Relaxed structures from a DFT study of these cases:
- the reaction ZrCl2* + F* + HCl(g) → ZrCl3* + HF(g) at a top Zr atom (originally bonded to 6 F) on amorphous ZrF4
- the reaction ZrCl3* + F* → Zr vacancy + ZrFCl3(g) at a top Zr atom (originally bonded to 6 F) on amorphous ZrF4
- the reaction Zr* + 4 F* → Zr vacancy + ZrF4(g) at a top Zr atom (originally bonded to 6 F) on amorphous ZrF4
- the reaction Zr* + 4 F* + 3 HCl(g) → Zr vacancy + ZrFCl3(g) + 3 HF(g) at a top Zr atom (originally bonded to 6 F) on amorphous ZrF4
- the reaction ZrCl2* + F* + SiCl4(g) → ZrCl3* + SiFCl3(g) at a top Zr atom (originally bonded to 6 F) on amorphous ZrF4
- the reaction Zr* + 4 F* + 3 SiCl4(g) → Zr vacancy + ZrFCl3(g) + 3 SiFCl3(g) at a top Zr atom (originally bonded to 6 F) on amorphous ZrF4
- a top Zr atom (originally bonded to 6 F) carrying 2 Cl (the surface has 2 F fewer) on amorphous ZrF4
- a top Zr atom (originally bonded to 6 F) carrying 3 Cl (the surface has 3 F fewer) on amorphous ZrF4

They can include metastable forms and reference structures, such as a clean host or a free molecule. Learned potentials proposed many of the starting structures, and made any amorphous part.

A slab (Cl3F81Zr21), relaxed in r2SCAN+rVV10 with the first 29 atoms held:
105
Lattice="11.8 0 0 0 11.8 0 0 0 32.5" pbc="T T F"
F 5.17 3.667 6
F 0.532 4.225 6.299
F 5.885 0.834 6.603
F 3.021 1.759 6.646
F 0.841 9.251 6.901
F 9.832 0.775 7.142
Zr 4.769 2.257 7.186
F 8.232 7.753 7.41
F 10.081 3.403 7.685
F 5.358 6.38 7.696
F 0.776 6.566 7.722
Zr 11.765 4.638 8.037
F 10.121 5.927 7.964
F 6.467 2.883 8.49
F 3.026 7.664 8.563
Zr 1.106 8.451 8.568
F 0.235 2.608 8.72
F 3.941 3.478 8.74
F 10.767 8.273 8.673
F 2.725 10.107 8.707
Zr 10.246 1.605 8.767
F 4.37 0.72 8.857
F 1.751 4.505 8.991
F 11.655 0.06 9.06
Zr 8.93 7.241 9.077
F 4.989 9.115 9.229
Zr 4.928 7.051 9.395
F 8.822 0.213 9.552
F 8.221 5.291 9.582
F 6.928 7.449 9.738
F 8.903 2.828 9.781
F 8.545 9.285 9.779
Zr 4.119 10.9 9.96
F 6.293 10.956 10.041
F 11.206 4.897 10.108
F 5.757 5.202 10.104
F 3.408 5.938 10.14
F 0.646 9.699 10.096
Zr 7.028 3.527 10.323
F 0.819 7.115 10.254
F 2.224 11.675 10.546
Zr 3.133 3.933 10.573
F 10.861 1.403 10.846
F 2.19 2.322 10.876
F 5.022 3.026 10.867
F 10.009 7.031 10.866
F 7.05 1.681 11.01
Zr 8.095 10.838 11.082
Zr 0.27 11.541 11.113
F 10.268 10.584 11.16
F 3.509 9.531 11.381
F 1.473 4.77 11.545
F 4.938 7.496 11.491
F 4.459 0.267 11.596
Zr 11.697 6.11 11.839
F 7.695 4.119 12.133
F 2.409 7.292 12.308
F 8.223 9.242 12.334
F 8.873 0.389 12.371
F 3.907 4.643 12.355
F 6.561 11.091 12.496
F 10.126 5.025 12.564
F 0.801 10.23 12.553
F 0.708 1.009 12.664
F 11.575 7.924 12.728
F 8.176 6.725 13.018
Zr 3.87 8.289 13.121
F 5.086 2.506 13.507
F 5.947 8.293 13.648
F 4.404 10.244 13.607
Zr 5.208 0.449 13.673
F 0.577 5.627 13.693
F 3.146 0.751 13.837
F 9.19 2.699 13.882
F 6.217 4.99 13.91
F 10.536 10.907 13.902
Zr 8.394 4.844 14.045
F 7.122 1.141 14.143
F 2.735 3.138 14.077
F 4.134 6.535 14.18
F 2.294 8.916 14.288
Zr 4.325 4.365 14.428
Zr 7.895 8.413 14.381
Zr 9.158 0.672 14.511
Zr 0.143 9.37 14.497
F 8.165 10.567 14.528
F 9.908 8.49 14.554
Zr 1.353 1.543 14.681
F 0.464 3.388 14.697
F 1.17 11.257 14.85
F 11.097 1.235 15
F 10.121 5.42 15.032
F 0.419 7.49 15.21
F 7.918 6.545 15.308
F 5.145 0.088 15.502
F 7.864 3.952 15.609
F 5.082 3.526 15.917
Zr 0.183 5.326 15.903
F 7.063 8.82 16.016
F 8.781 0.737 16.33
Cl 2.686 5.195 16.252
F 11.449 9.807 16.25
F 2.101 1.618 16.389
Cl 11.229 3.561 17.286
Cl 11.763 6.658 17.825

A slab (Cl3F81Zr21), relaxed in r2SCAN+rVV10 with the first 29 atoms held:
105
Lattice="11.8 0 0 0 11.8 0 0 0 32.5" pbc="T T F"
F 5.17 3.667 6
F 0.532 4.225 6.299
F 5.885 0.834 6.603
F 3.021 1.759 6.646
F 0.841 9.251 6.901
F 9.832 0.775 7.142
Zr 4.769 2.257 7.186
F 8.232 7.753 7.41
F 10.081 3.403 7.685
F 5.358 6.38 7.696
F 0.776 6.566 7.722
Zr 11.765 4.638 8.037
F 10.121 5.927 7.964
F 6.467 2.883 8.49
F 3.026 7.664 8.563
Zr 1.106 8.451 8.568
F 0.235 2.608 8.72
F 3.941 3.478 8.74
F 10.767 8.273 8.673
F 2.725 10.107 8.707
Zr 10.246 1.605 8.767
F 4.37 0.72 8.857
F 1.751 4.505 8.991
F 11.655 0.06 9.06
Zr 8.93 7.241 9.077
F 4.989 9.115 9.229
Zr 4.928 7.051 9.395
F 8.822 0.213 9.552
F 8.221 5.291 9.582
F 6.929 7.451 9.727
F 8.554 9.274 9.744
F 8.9 2.828 9.79
Zr 4.127 10.894 9.954
F 6.315 10.943 10.014
F 11.169 4.901 10.099
F 5.771 5.205 10.103
F 0.648 9.707 10.076
F 3.424 5.915 10.153
Zr 7.024 3.529 10.322
F 0.814 7.106 10.252
Zr 3.106 3.915 10.581
F 2.239 11.667 10.565
F 2.142 2.31 10.844
F 10.879 1.42 10.855
F 5.002 3.061 10.914
F 10.011 7.071 10.888
F 7.015 1.688 10.996
F 10.278 10.582 11.104
Zr 8.102 10.811 11.066
Zr 0.279 11.559 11.131
F 3.521 9.507 11.358
F 4.53 0.274 11.549
F 1.416 4.75 11.538
F 4.983 7.482 11.487
Zr 11.674 6.102 11.807
F 7.666 4.066 12.168
F 8.856 0.381 12.333
F 2.482 7.218 12.269
F 8.236 9.186 12.291
F 3.759 4.551 12.439
F 0.837 10.181 12.492
F 6.573 11.041 12.485
F 10.085 5.07 12.553
F 0.718 0.952 12.739
F 11.683 7.911 12.752
F 8.042 6.64 13.001
Zr 3.89 8.271 13.104
F 3.165 0.706 13.623
F 4.407 10.224 13.572
Zr 5.219 0.437 13.655
F 0.519 5.683 13.696
F 5.966 8.287 13.66
F 10.57 10.921 13.672
F 5.123 2.532 13.755
F 9.235 2.607 13.867
F 6.168 4.988 13.98
F 7.164 1.069 14.109
Zr 8.392 4.753 14.063
F 2.271 8.873 14.181
F 2.795 2.978 14.349
F 0.384 3.251 14.35
F 4.139 6.562 14.25
Zr 7.933 8.335 14.331
F 9.959 8.398 14.387
Zr 0.111 9.395 14.407
Zr 9.211 0.606 14.483
Zr 4.255 4.415 14.522
F 8.251 10.466 14.513
Zr 1.464 1.389 14.81
F 1.196 11.105 14.786
F 10.219 4.87 15.04
F 11.153 1.095 15.092
F 8.235 6.457 15.298
F 2.459 5.125 15.453
F 5.214 11.778 15.457
F 7.749 3.806 15.551
Zr 0.38 4.866 15.706
Cl 0.612 7.462 15.998
F 7.145 8.653 16.004
F 11.098 10.028 16.004
F 2.68 0.786 16.124
F 4.844 3.98 16.236
F 8.769 0.706 16.288
Cl 1.103 2.827 16.968
Cl 11.157 5.248 17.802

A slab (Cl3F81Zr21), relaxed in r2SCAN+rVV10 with the first 29 atoms held:
105
Lattice="11.8 0 0 0 11.8 0 0 0 32.5" pbc="T T F"
F 5.17 3.667 6
F 0.532 4.225 6.299
F 5.885 0.834 6.603
F 3.021 1.759 6.646
F 0.841 9.251 6.901
F 9.832 0.775 7.142
Zr 4.769 2.257 7.186
F 8.232 7.753 7.41
F 10.081 3.403 7.685
F 5.358 6.38 7.696
F 0.776 6.566 7.722
Zr 11.765 4.638 8.037
F 10.121 5.927 7.964
F 6.467 2.883 8.49
F 3.026 7.664 8.563
Zr 1.106 8.451 8.568
F 0.235 2.608 8.72
F 3.941 3.478 8.74
F 10.767 8.273 8.673
F 2.725 10.107 8.707
Zr 10.246 1.605 8.767
F 4.37 0.72 8.857
F 1.751 4.505 8.991
F 11.655 0.06 9.06
Zr 8.93 7.241 9.077
F 4.989 9.115 9.229
Zr 4.928 7.051 9.395
F 8.822 0.213 9.552
F 8.221 5.291 9.582
F 6.93 7.458 9.726
F 8.547 9.284 9.74
F 8.895 2.817 9.784
Zr 4.125 10.896 9.956
F 6.305 10.949 10.033
F 11.161 4.916 10.078
F 5.782 5.218 10.108
F 0.649 9.705 10.081
F 3.433 5.907 10.174
Zr 7.026 3.535 10.331
F 0.814 7.119 10.253
Zr 3.09 3.91 10.581
F 2.241 11.662 10.563
F 2.126 2.3 10.826
F 10.877 1.408 10.857
F 5.003 3.082 10.909
F 9.999 7.088 10.89
F 7.006 1.688 11.014
F 10.278 10.577 11.101
Zr 8.106 10.816 11.064
Zr 0.277 11.543 11.127
F 3.557 9.541 11.394
F 1.394 4.76 11.516
F 4.965 7.488 11.483
F 4.519 0.285 11.576
Zr 11.652 6.109 11.799
F 7.731 4.077 12.137
F 8.853 0.388 12.34
F 2.491 7.244 12.271
F 8.276 9.213 12.295
F 3.66 4.409 12.497
F 10.102 4.997 12.485
F 0.887 10.174 12.501
F 6.57 11.025 12.503
F 0.736 0.943 12.71
F 11.655 7.929 12.765
F 8.148 6.686 12.999
Zr 3.896 8.269 13.129
Zr 5.245 0.437 13.644
F 3.151 0.772 13.641
F 6.007 8.39 13.561
F 10.627 10.93 13.648
F 5.137 2.518 13.673
F 0.467 5.695 13.663
F 4.362 10.253 13.658
F 9.249 2.64 13.876
F 6.214 4.939 13.874
Zr 8.435 4.819 14.062
F 7.155 1.052 14.159
F 4.296 6.594 14.196
Zr 7.92 8.382 14.338
F 2.234 8.764 14.265
F 0.736 3.241 14.445
F 9.945 8.464 14.428
Zr 0.122 9.401 14.406
Zr 9.247 0.64 14.476
Zr 4.337 4.375 14.549
F 8.296 10.525 14.503
Zr 1.505 1.352 14.781
F 1.344 11.082 14.789
F 2.476 5.122 14.882
F 11.207 1.14 14.952
F 10.198 5.281 14.969
F 3.114 2.746 15.082
F 8.017 6.53 15.305
F 5.013 0.182 15.482
F 7.8 3.87 15.555
Zr 0.463 4.939 15.723
F 7.07 8.803 15.96
F 11.169 10.124 15.991
Cl 0.344 7.451 16.113
F 8.849 0.726 16.288
F 4.968 4.494 16.295
F 1.66 1.174 16.627
Cl 10.918 3.444 16.974
Cl 1.846 4.992 17.634

A slab (Cl3F81Zr21), relaxed in r2SCAN+rVV10 with the first 29 atoms held:
105
Lattice="11.8 0 0 0 11.8 0 0 0 32.5" pbc="T T F"
F 5.17 3.667 6
F 0.532 4.225 6.299
F 5.885 0.834 6.603
F 3.021 1.759 6.646
F 0.841 9.251 6.901
F 9.832 0.775 7.142
Zr 4.769 2.257 7.186
F 8.232 7.753 7.41
F 10.081 3.403 7.685
F 5.358 6.38 7.696
F 0.776 6.566 7.722
Zr 11.765 4.638 8.037
F 10.121 5.927 7.964
F 6.467 2.883 8.49
F 3.026 7.664 8.563
Zr 1.106 8.451 8.568
F 0.235 2.608 8.72
F 3.941 3.478 8.74
F 10.767 8.273 8.673
F 2.725 10.107 8.707
Zr 10.246 1.605 8.767
F 4.37 0.72 8.857
F 1.751 4.505 8.991
F 11.655 0.06 9.06
Zr 8.93 7.241 9.077
F 4.989 9.115 9.229
Zr 4.928 7.051 9.395
F 8.822 0.213 9.552
F 8.221 5.291 9.582
F 6.932 7.446 9.73
F 8.541 9.278 9.733
F 8.898 2.826 9.787
Zr 4.122 10.898 9.962
F 6.299 10.952 10.028
F 11.208 4.926 10.099
F 5.758 5.196 10.101
F 3.407 5.929 10.131
F 0.653 9.707 10.086
Zr 7.019 3.524 10.329
F 0.832 7.127 10.276
F 2.231 11.682 10.545
Zr 3.116 3.931 10.573
F 10.867 1.413 10.85
F 2.144 2.332 10.843
F 4.997 3.03 10.887
F 10.028 7.093 10.89
F 7.022 1.68 11.002
F 10.281 10.572 11.088
Zr 8.101 10.804 11.062
Zr 0.27 11.55 11.103
F 3.538 9.523 11.378
F 4.988 7.485 11.478
F 4.487 0.26 11.6
F 1.438 4.769 11.592
Zr 11.681 6.116 11.844
F 7.654 4.063 12.171
F 8.859 0.364 12.334
F 3.878 4.657 12.345
F 2.52 7.203 12.324
F 8.3 9.195 12.296
F 10.091 5.048 12.487
F 0.879 10.244 12.511
F 6.587 11.038 12.489
F 0.726 1.004 12.674
F 11.729 7.956 12.769
F 8.074 6.62 13.005
Zr 3.94 8.273 13.116
F 5.064 2.483 13.649
F 6.052 8.342 13.582
F 4.455 10.226 13.624
F 10.6 10.917 13.649
Zr 5.236 0.425 13.68
F 3.161 0.655 13.813
F 9.212 2.563 13.827
F 0.418 5.712 13.769
F 2.643 3.027 13.958
F 6.159 4.937 14.024
Zr 8.408 4.711 14.085
F 2.301 8.944 14.142
F 7.159 1.044 14.154
F 4.279 6.626 14.259
Zr 7.983 8.298 14.326
Zr 4.192 4.416 14.431
F 10.025 8.375 14.441
Zr 0.154 9.441 14.414
Zr 9.205 0.581 14.482
F 8.287 10.449 14.524
Zr 1.423 1.462 14.682
F 1.233 11.175 14.847
F 11.153 1.13 14.987
F 10.23 4.77 14.959
F 0.472 3.271 15.068
F 2.484 5.221 15.149
F 8.253 6.431 15.301
F 5.148 0.075 15.512
F 7.761 3.753 15.564
Zr 0.332 5.17 15.959
F 7.141 8.626 15.97
F 11.101 10.079 15.988
F 4.644 3.695 16.092
Cl 0.871 7.639 16.124
F 8.83 0.703 16.3
F 2.189 1.401 16.378
Cl 10.502 5.672 17.586
Cl 1.614 4.243 17.693
